Relaxed structures: Fm-3m Na2S(111) on Fd-3m Si(100)

5 cells of Na2S(111) on 6 of Si(100), with [1-21] along [011]; the film is strained by +0.6% and −3.2% in the plane and +0.9% along its normal. The learned potential PET-MAD placed the film on the substrate, for up to three pairs of terminations. DFT then relaxed up to 6 Å on each side of the interface, with the rest of the substrate held and the rest of the film rigid, and the same atoms of each slab alone.

The interface (12 H, 50 Na, 25 S and 102 Si atoms), relaxed in r2SCAN+rVV10:
189
Lattice="-7.6806 0 0 -3.8403 -11.5209 0 0 0 56" pbc="T T F"
H -9.598 -9.861 7.178
H -5.758 -9.861 7.178
H -9.598 -6.021 7.178
H -5.758 -6.021 7.178
H -5.758 -2.181 7.178
H -1.918 -2.181 7.178
H -9.606 -7.83 8.328
H -5.766 -7.83 8.328
H -5.766 -3.99 8.328
H -1.926 -3.99 8.328
H -5.766 -0.15 8.328
H -1.926 -0.15 8.328
Si -9.601 -9.298 8.552
Si -5.761 -9.298 8.552
Si -5.761 -5.457 8.552
Si -1.92 -5.457 8.552
Si -5.761 -1.617 8.552
Si -1.92 -1.617 8.552
Si -7.682 -9.625 9.843
Si -3.842 -9.625 9.843
Si -7.682 -5.785 9.843
Si -3.842 -5.785 9.843
Si -7.682 -1.945 9.843
Si -3.842 -1.945 9.843
Si -7.68 -7.703 11.199
Si -3.84 -7.703 11.199
Si -7.68 -3.863 11.199
Si -3.84 -3.863 11.199
Si -7.68 -0.022 11.199
Si -3.84 -0.022 11.199
Si -9.601 -11.519 12.555
Si -5.761 -11.519 12.555
Si -9.601 -7.679 12.555
Si -5.761 -7.679 12.555
Si -5.761 -3.838 12.555
Si -1.921 -3.838 12.555
Si -9.601 -9.601 13.91
Si -5.76 -9.601 13.91
Si -5.76 -5.76 13.91
Si -1.92 -5.76 13.91
Si -5.76 -1.92 13.91
Si -1.92 -1.92 13.91
Si -7.681 -9.601 15.268
Si -3.84 -9.601 15.268
Si -7.681 -5.76 15.268
Si -3.84 -5.76 15.268
Si -7.681 -1.92 15.268
Si -3.84 -1.92 15.268
Si -7.681 -7.681 16.625
Si -3.84 -7.681 16.625
Si -7.681 -3.84 16.625
Si -3.84 -3.84 16.625
Si -3.84 0 16.625
Si 0 0 16.625
Si -9.601 -7.681 17.983
Si -5.76 -7.681 17.983
Si -5.76 -3.84 17.983
Si -1.92 -3.84 17.983
Si -5.76 0 17.983
Si -1.92 0 17.983
Si -9.601 -9.601 19.341
Si -5.76 -9.601 19.341
Si -5.76 -5.76 19.341
Si -1.92 -5.76 19.341
Si -5.76 -1.92 19.341
Si -1.92 -1.92 19.341
Si -7.681 -9.601 20.699
Si -3.84 -9.601 20.699
Si -7.681 -5.76 20.699
Si -3.84 -5.76 20.699
Si -7.681 -1.92 20.699
Si -3.84 -1.92 20.699
Si -7.681 -7.681 22.056
Si -3.84 -7.681 22.056
Si -7.681 -3.84 22.056
Si -3.84 -3.84 22.056
Si -3.84 0 22.056
Si 0 0 22.056
Si -9.601 -7.681 23.414
Si -5.76 -7.681 23.414
Si -5.76 -3.84 23.414
Si -1.92 -3.84 23.414
Si -5.76 0 23.414
Si -1.92 0 23.414
Si -9.601 -9.601 24.772
Si -5.76 -9.601 24.772
Si -5.76 -5.76 24.772
Si -1.92 -5.76 24.772
Si -5.76 -1.92 24.772
Si -1.92 -1.92 24.772
Si -3.838 -9.671 26.12
Si -7.69 -9.503 26.126
Si -3.813 -5.76 26.088
Si -7.69 -2.019 26.125
Si -3.838 -1.849 26.119
Si -7.711 -5.761 26.218
Si -7.741 -11.399 27.442
Si -3.818 -7.711 27.39
Si -3.818 -3.809 27.391
Si -0.06 -0.123 27.441
Si -7.734 -7.67 27.636
Si -7.735 -3.852 27.636
Si -5.826 -11.506 28.793
Si -5.661 -7.694 28.783
Si -5.662 -3.828 28.783
Si -5.826 -0.016 28.793
Si -9.758 -7.721 29.019
Si -2.078 -3.799 29.018
Si -5.235 -9.648 30.05
Si -10.543 -9.748 30.124
Si -5.252 -5.761 30.068
Si -5.235 -1.874 30.051
Si -2.863 -1.773 30.124
Si -2.84 -5.76 30.18
Na -7.74 -9.273 31.252
Na -7.74 -2.253 31.252
Na -7.425 -5.762 31.922
Na -4.329 -7.747 32.012
Na -4.328 -3.776 32.013
S -10.158 -10.008 32.324
S -2.477 -1.515 32.325
S -2.432 -5.761 32.426
Na -5.291 -10.487 32.98
Na -5.292 -1.037 32.982
S -6.57 -8.047 33.384
S -6.57 -3.477 33.384
Na -9.128 -7.98 33.927
Na -1.448 -3.544 33.927
Na -5.537 -5.762 34.242
Na -10.469 -10.426 35.859
Na -2.788 -1.099 35.859
Na -6.563 -8.2 35.986
Na -2.765 -5.762 36.033
Na -6.563 -3.325 35.987
S -9.217 -8.07 36.788
S -1.536 -3.455 36.788
S -5.302 -10.432 36.877
S -5.314 -5.762 36.938
S -5.302 -1.092 36.876
Na -7.911 -10.371 37.823
Na -4.071 -8.066 37.823
Na -7.911 -5.762 37.823
Na -4.071 -3.458 37.823
Na -7.911 -1.154 37.823
Na -5.315 -10.372 39.684
Na -9.155 -8.068 39.684
Na -5.315 -5.763 39.684
Na -1.475 -3.459 39.684
Na -5.315 -1.155 39.684
S -7.893 -10.371 40.64
S -4.053 -8.066 40.64
S -7.893 -5.762 40.64
S -4.053 -3.458 40.64
S -7.893 -1.154 40.64
Na -10.471 -10.371 41.595
Na -6.631 -8.066 41.595
Na -2.791 -5.762 41.595
Na -6.631 -3.458 41.595
Na -2.791 -1.154 41.595
Na -7.875 -10.372 43.457
Na -4.035 -8.068 43.457
Na -7.875 -5.763 43.457
Na -4.035 -3.459 43.457
Na -7.875 -1.155 43.457
S -10.454 -10.371 44.413
S -6.613 -8.066 44.413
S -2.773 -5.762 44.413
S -6.613 -3.458 44.413
S -2.773 -1.154 44.413
Na -5.359 -10.374 45.363
Na -9.199 -8.07 45.363
Na -5.359 -5.765 45.363
Na -1.518 -3.461 45.363
Na -5.359 -1.157 45.363
Na -10.423 -10.366 47.207
Na -6.583 -8.062 47.207
Na -2.743 -5.758 47.207
Na -6.583 -3.454 47.207
Na -2.743 -1.149 47.207
S -5.321 -10.37 48.203
S -9.162 -8.066 48.203
S -5.321 -5.762 48.203
S -1.481 -3.458 48.203
S -5.321 -1.154 48.203
Na -7.903 -10.371 49.085
Na -4.063 -8.067 49.085
Na -7.903 -5.763 49.085
Na -4.063 -3.458 49.085
Na -7.903 -1.154 49.085

The strained slab of Fm-3m Na2S(111) alone (50 Na and 25 S atoms), relaxed in r2SCAN+rVV10:
75
Lattice="-7.6806 0 0 -3.8403 -11.5209 0 0 0 30.24" pbc="T T F"
Na -7.816 -10.374 6.689
Na -3.975 -8.07 6.688
Na -7.814 -5.769 6.688
Na -3.977 -3.465 6.69
Na -7.813 -1.161 6.688
S -10.393 -10.374 7.568
S -6.553 -8.07 7.57
S -2.712 -5.767 7.57
S -6.553 -3.463 7.57
S -2.712 -1.159 7.566
Na -5.29 -10.377 8.558
Na -9.127 -8.073 8.562
Na -5.288 -5.769 8.562
Na -1.445 -3.462 8.564
Na -5.287 -1.159 8.56
Na -10.366 -10.374 10.389
Na -6.525 -8.07 10.392
Na -2.688 -5.769 10.39
Na -6.527 -3.462 10.388
Na -2.686 -1.161 10.392
S -5.262 -10.376 11.347
S -5.263 -5.766 11.349
S -5.263 -1.159 11.349
S -9.103 -8.072 11.352
S -1.423 -3.463 11.35
Na -7.847 -10.375 12.29
Na -4.006 -8.071 12.29
Na -7.847 -5.767 12.29
Na -4.006 -3.462 12.29
Na -7.847 -1.158 12.29
Na -5.25 -10.376 14.152
Na -9.091 -8.072 14.152
Na -5.25 -5.768 14.152
Na -1.41 -3.463 14.152
Na -5.25 -1.159 14.152
S -7.829 -10.375 15.108
S -3.989 -8.071 15.108
S -7.829 -5.767 15.108
S -3.989 -3.463 15.108
S -7.829 -1.158 15.108
Na -10.407 -10.375 16.063
Na -6.567 -8.071 16.063
Na -2.726 -5.767 16.063
Na -6.567 -3.462 16.063
Na -2.726 -1.158 16.063
Na -7.811 -10.376 17.924
Na -3.97 -8.072 17.924
Na -7.811 -5.768 17.924
Na -3.97 -3.463 17.924
Na -7.811 -1.159 17.924
S -10.389 -10.375 18.88
S -6.549 -8.071 18.88
S -2.708 -5.767 18.88
S -6.549 -3.463 18.88
S -2.708 -1.158 18.88
Na -5.294 -10.378 19.83
Na -9.134 -8.074 19.83
Na -5.294 -5.77 19.83
Na -1.454 -3.466 19.83
Na -5.294 -1.161 19.83
Na -10.359 -10.371 21.674
Na -6.519 -8.066 21.674
Na -2.678 -5.762 21.674
Na -6.519 -3.458 21.674
Na -2.678 -1.154 21.674
S -5.257 -10.375 22.67
S -9.097 -8.071 22.67
S -5.257 -5.766 22.67
S -1.417 -3.462 22.67
S -5.257 -1.158 22.67
Na -7.839 -10.375 23.552
Na -3.998 -8.071 23.552
Na -7.839 -5.767 23.552
Na -3.998 -3.463 23.552
Na -7.839 -1.159 23.552
